Relaxed structures: P41212 TeO2(101) on P42/mnm MnF2(101)

2 cells of TeO2(101) on 3 of MnF2(101), with [010] along [010]; the film is strained by +1.2% and −2.3% in the plane and +0.3% along its normal. The learned potential PET-MAD placed the film on the substrate, for up to three pairs of terminations. DFT then relaxed up to 6 Å on each side of the interface, with the rest of the substrate held and the rest of the film rigid, and the same atoms of each slab alone.

The interface (84 F, 42 Mn, 80 O and 40 Te atoms), relaxed in r2SCAN+rVV10:
246
Lattice="4.8354 0 0 0 17.5451 0 0 0 51.84" pbc="T T F"
F 0.948 1.115 6.693
F 1.47 4.039 6.693
F 0.948 6.963 6.693
F 1.47 9.887 6.693
F 0.948 12.812 6.693
F 1.47 15.736 6.693
Mn 2.418 2.33 7.52
Mn 0 5.254 7.52
Mn 2.418 8.178 7.52
Mn 0 11.103 7.52
Mn 2.418 14.027 7.52
Mn 0 16.951 7.52
F 3.366 0.621 8.347
F 3.887 3.545 8.347
F 3.366 6.469 8.347
F 3.887 9.393 8.347
F 3.366 12.318 8.347
F 3.887 15.242 8.347
F 1.47 2.189 9.413
F 0.948 5.113 9.413
F 1.47 8.037 9.413
F 0.948 10.961 9.413
F 1.47 13.885 9.413
F 0.948 16.81 9.413
Mn 2.418 0.48 10.24
Mn 0 3.404 10.24
Mn 2.418 6.328 10.24
Mn 0 9.252 10.24
Mn 2.418 12.176 10.24
Mn 0 15.101 10.24
F 3.887 1.695 11.066
F 3.366 4.619 11.066
F 3.887 7.543 11.066
F 3.366 10.467 11.066
F 3.887 13.391 11.066
F 3.366 16.316 11.066
F 1.47 0.338 12.133
F 0.948 3.262 12.133
F 1.47 6.187 12.133
F 0.948 9.111 12.133
F 1.47 12.035 12.133
F 0.948 14.959 12.133
Mn 0 1.553 12.96
Mn 2.418 4.478 12.96
Mn 0 7.402 12.96
Mn 2.418 10.326 12.96
Mn 0 13.25 12.96
Mn 2.418 16.174 12.96
F 3.366 2.768 13.786
F 3.887 5.693 13.786
F 3.366 8.617 13.786
F 3.887 11.541 13.786
F 3.366 14.465 13.786
F 3.887 17.389 13.786
F 0.948 1.412 14.853
F 1.47 4.336 14.853
F 0.948 7.26 14.853
F 1.47 10.184 14.853
F 0.948 13.109 14.853
F 1.47 16.033 14.853
Mn 2.418 2.627 15.68
Mn 0 5.551 15.68
Mn 2.418 8.476 15.68
Mn 0 11.4 15.68
Mn 2.418 14.324 15.68
Mn 0 17.248 15.68
F 3.366 0.918 16.506
F 3.887 3.842 16.506
F 3.366 6.766 16.506
F 3.887 9.691 16.506
F 3.366 12.615 16.506
F 3.887 15.539 16.506
F 1.47 2.486 17.573
F 0.948 5.41 17.573
F 1.47 8.334 17.573
F 0.948 11.258 17.573
F 1.47 14.182 17.573
F 0.948 17.107 17.573
Mn 2.418 0.777 18.4
Mn 0 3.701 18.4
Mn 2.418 6.625 18.4
Mn 0 9.549 18.4
Mn 2.418 12.473 18.4
Mn 0 15.398 18.4
F 3.887 1.992 19.226
F 3.366 4.916 19.226
F 3.887 7.84 19.226
F 3.366 10.764 19.226
F 3.887 13.688 19.226
F 3.366 16.613 19.226
F 1.423 0.601 20.267
F 0.971 3.579 20.296
F 1.518 6.438 20.32
F 0.959 9.436 20.297
F 1.51 12.4 20.325
F 0.882 15.201 20.322
Mn 0.029 1.911 21.14
Mn 0.076 7.667 21.09
Mn 2.421 10.68 21.113
Mn 2.363 16.416 21.058
Mn 2.456 4.725 21.204
Mn 4.761 13.477 21.16
F 3.378 8.889 21.746
F 3.868 0.097 21.764
F 3.389 3.046 22.032
F 3.925 5.995 21.953
F 3.998 11.713 22.006
F 3.284 14.705 21.969
F 1.103 1.549 22.948
F 1.35 16.237 22.941
F 1.013 7.602 23.018
F 1.393 4.508 23.084
F 1.67 10.575 23.094
F 0.811 13.36 23.108
Mn 2.67 8.839 23.648
Mn 4.729 17.435 23.568
Mn 0.019 5.84 23.849
Mn 2.29 14.517 23.867
Mn 0.065 11.612 24.046
Mn 2.382 2.794 24.083
F 3.673 1.252 24.372
F 4.319 9.735 24.434
F 3.332 7.148 24.538
F 3.651 4.344 24.606
F 3.284 12.871 24.587
F 3.592 16 24.554
O 1.173 15.072 25.748
O 0.605 6.277 25.996
O 1.99 2.018 26.06
Te 1.246 8.097 26.11
O 2.085 10.255 26.121
Te 1.599 16.887 26.078
O 0.473 12.433 26.226
Te 4.159 13.88 26.709
O 0.161 3.715 26.799
Te 3.822 5.147 26.98
O 0.136 17.455 27.124
O 4.78 8.873 27.219
O 2.395 7.586 27.612
Te 1.592 11.254 27.585
O 2.594 16.291 27.646
Te 1.414 2.498 27.734
O 2.875 12.674 27.704
O 2.567 3.973 28.147
O 4.765 14.428 28.424
O 3.244 1.401 28.592
O 4.46 5.833 28.649
O 3.05 10.222 28.74
Te 3.637 8.443 28.869
Te 3.797 17.21 28.871
Te 1.229 5.493 29.991
Te 1.29 14.257 30.023
O 0.686 3.703 30.204
O 2.006 8.128 30.159
O 0.764 12.467 30.219
O 2.091 16.936 30.162
O 0.075 1.109 30.786
O 0.074 9.887 30.761
Te 3.882 2.691 31.012
Te 3.904 11.464 31.007
O 0.109 6.388 31.22
O 0.109 15.161 31.22
O 2.525 5.014 31.671
O 2.525 13.786 31.671
Te 1.489 8.72 31.874
Te 1.489 17.492 31.874
O 2.477 1.549 32.094
O 2.477 10.322 32.094
O 4.474 3.27 32.73
O 3.17 7.745 32.672
O 4.474 12.042 32.73
O 3.17 16.517 32.672
Te 3.67 5.915 32.878
Te 3.67 14.688 32.878
Te 1.254 3.006 34.066
Te 1.254 11.779 34.066
O 2.053 5.669 34.212
O 2.053 14.441 34.212
O 0.752 1.176 34.267
O 0.752 9.949 34.267
O 0.059 7.38 34.858
O 0.059 16.152 34.858
Te 3.905 0.207 35.073
Te 3.905 8.98 35.073
O 0.109 3.905 35.275
O 0.109 12.677 35.275
O 2.525 2.53 35.726
O 2.525 11.303 35.726
Te 1.489 6.236 35.928
Te 1.489 15.009 35.928
O 2.477 7.838 36.148
O 2.477 16.611 36.148
O 3.17 5.261 36.727
O 3.17 14.034 36.727
O 4.474 0.786 36.784
O 4.474 9.559 36.784
Te 3.67 3.432 36.932
Te 3.67 12.204 36.932
Te 1.254 0.523 38.12
Te 1.254 9.295 38.12
O 2.053 3.185 38.266
O 0.752 7.465 38.321
O 2.053 11.958 38.266
O 0.752 16.238 38.321
O 0.059 4.896 38.912
O 0.059 13.669 38.912
Te 3.905 6.496 39.127
Te 3.905 15.269 39.127
O 0.109 1.421 39.33
O 0.109 10.194 39.33
O 2.525 0.047 39.781
O 2.525 8.819 39.781
Te 1.489 3.753 39.983
Te 1.489 12.525 39.983
O 2.509 5.346 40.227
O 2.509 14.119 40.227
O 3.172 2.748 40.763
O 4.482 7.12 40.828
O 3.172 11.52 40.763
O 4.482 15.892 40.828
Te 3.688 0.947 41
Te 3.688 9.719 41
Te 1.272 6.762 42.137
Te 1.272 15.534 42.137
O 0.681 4.996 42.205
O 0.681 13.769 42.205
O 2.101 0.699 42.432
O 2.101 9.472 42.432
O 0.285 2.54 43.044
O 0.285 11.312 43.044
Te 3.883 3.956 43.258
Te 3.883 12.729 43.258
O 4.824 7.597 43.369
O 4.824 16.37 43.369
O 2.343 6.276 43.902
O 2.343 15.049 43.902
Te 1.637 1.279 44.191
Te 1.637 10.052 44.191
O 2.782 2.741 44.513
O 2.782 11.513 44.513
O 4.481 4.938 44.753
O 4.481 13.711 44.753
Te 3.787 6.972 44.907
Te 3.787 15.745 44.907
O 3.005 0.003 44.99
O 3.005 8.776 44.99

The strained slab of P41212 TeO2(101) alone (80 O and 40 Te atoms), relaxed in r2SCAN+rVV10:
120
Lattice="4.8354 0 0 0 17.5451 0 0 0 32" pbc="T T F"
O 0.601 6.159 6.541
O 0.6 14.932 6.541
Te 1.363 7.961 6.615
Te 1.363 16.734 6.614
O 2.066 1.218 6.752
O 2.066 9.99 6.751
O 0.382 3.426 7.007
O 0.382 12.199 7.007
Te 4.075 4.884 7.327
Te 4.075 13.656 7.327
O 4.769 8.642 7.623
O 4.769 17.415 7.622
O 2.437 7.342 8.115
O 2.437 16.115 8.114
Te 1.479 2.209 8.242
Te 1.478 10.981 8.242
O 2.711 3.615 8.456
O 2.71 12.388 8.454
O 4.521 5.463 9.078
O 4.521 14.237 9.078
O 3.104 1.163 9.302
O 3.103 9.934 9.302
Te 3.688 8.174 9.37
Te 3.688 16.948 9.37
Te 1.272 5.205 10.51
Te 1.272 13.978 10.51
O 0.744 3.413 10.716
O 2.066 7.824 10.671
O 0.744 12.186 10.716
O 2.066 16.596 10.671
O 0.091 0.82 11.274
O 0.091 9.592 11.274
Te 3.897 2.404 11.506
Te 3.897 11.176 11.506
O 0.116 6.104 11.721
O 0.116 14.876 11.721
O 2.533 4.729 12.172
O 2.533 13.501 12.172
Te 1.496 8.435 12.374
Te 1.496 17.207 12.374
O 2.485 1.264 12.594
O 2.485 10.037 12.594
O 4.482 2.985 13.23
O 3.178 7.46 13.172
O 4.482 11.758 13.23
O 3.178 16.233 13.172
Te 3.677 5.63 13.378
Te 3.677 14.403 13.378
Te 1.261 2.721 14.566
Te 1.261 11.494 14.566
O 2.06 5.384 14.712
O 2.06 14.156 14.712
O 0.759 0.891 14.767
O 0.759 9.664 14.767
O 0.066 7.095 15.358
O 0.066 15.867 15.358
Te 3.913 8.695 15.573
Te 3.913 17.467 15.573
O 0.116 3.62 15.775
O 0.116 12.393 15.775
O 2.533 2.245 16.226
O 2.533 11.018 16.226
Te 1.496 5.952 16.428
Te 1.496 14.724 16.428
O 2.485 7.553 16.649
O 2.485 16.326 16.649
O 3.178 4.976 17.227
O 3.178 13.749 17.227
O 4.482 0.502 17.284
O 4.482 9.274 17.284
Te 3.677 3.147 17.433
Te 3.677 11.919 17.433
Te 1.261 0.238 18.62
Te 1.261 9.01 18.62
O 2.06 2.9 18.766
O 0.759 7.18 18.821
O 2.06 11.673 18.766
O 0.759 15.953 18.821
O 0.066 4.611 19.413
O 0.066 13.384 19.413
Te 3.913 6.211 19.627
Te 3.913 14.984 19.627
O 0.116 1.137 19.83
O 0.116 9.909 19.83
O 2.533 8.534 20.281
O 2.533 17.307 20.281
Te 1.496 3.468 20.483
Te 1.496 12.24 20.483
O 2.516 5.061 20.727
O 2.516 13.834 20.727
O 3.18 2.463 21.263
O 4.489 6.835 21.329
O 3.18 11.236 21.263
O 4.489 15.608 21.329
Te 3.695 0.662 21.5
Te 3.695 9.434 21.5
Te 1.28 6.477 22.637
Te 1.28 15.249 22.637
O 0.688 4.711 22.705
O 0.688 13.484 22.705
O 2.108 0.414 22.932
O 2.108 9.187 22.932
O 0.293 2.255 23.545
O 0.293 11.028 23.545
Te 3.89 3.671 23.758
Te 3.89 12.444 23.758
O 4.831 7.312 23.87
O 4.831 16.085 23.87
O 2.35 5.991 24.402
O 2.35 14.764 24.402
Te 1.645 0.994 24.691
Te 1.645 9.767 24.691
O 2.789 2.456 25.013
O 2.789 11.228 25.013
O 4.488 4.653 25.253
O 4.488 13.426 25.253
Te 3.795 6.687 25.408
Te 3.795 15.46 25.408
O 3.012 8.491 25.49
O 3.012 17.264 25.49
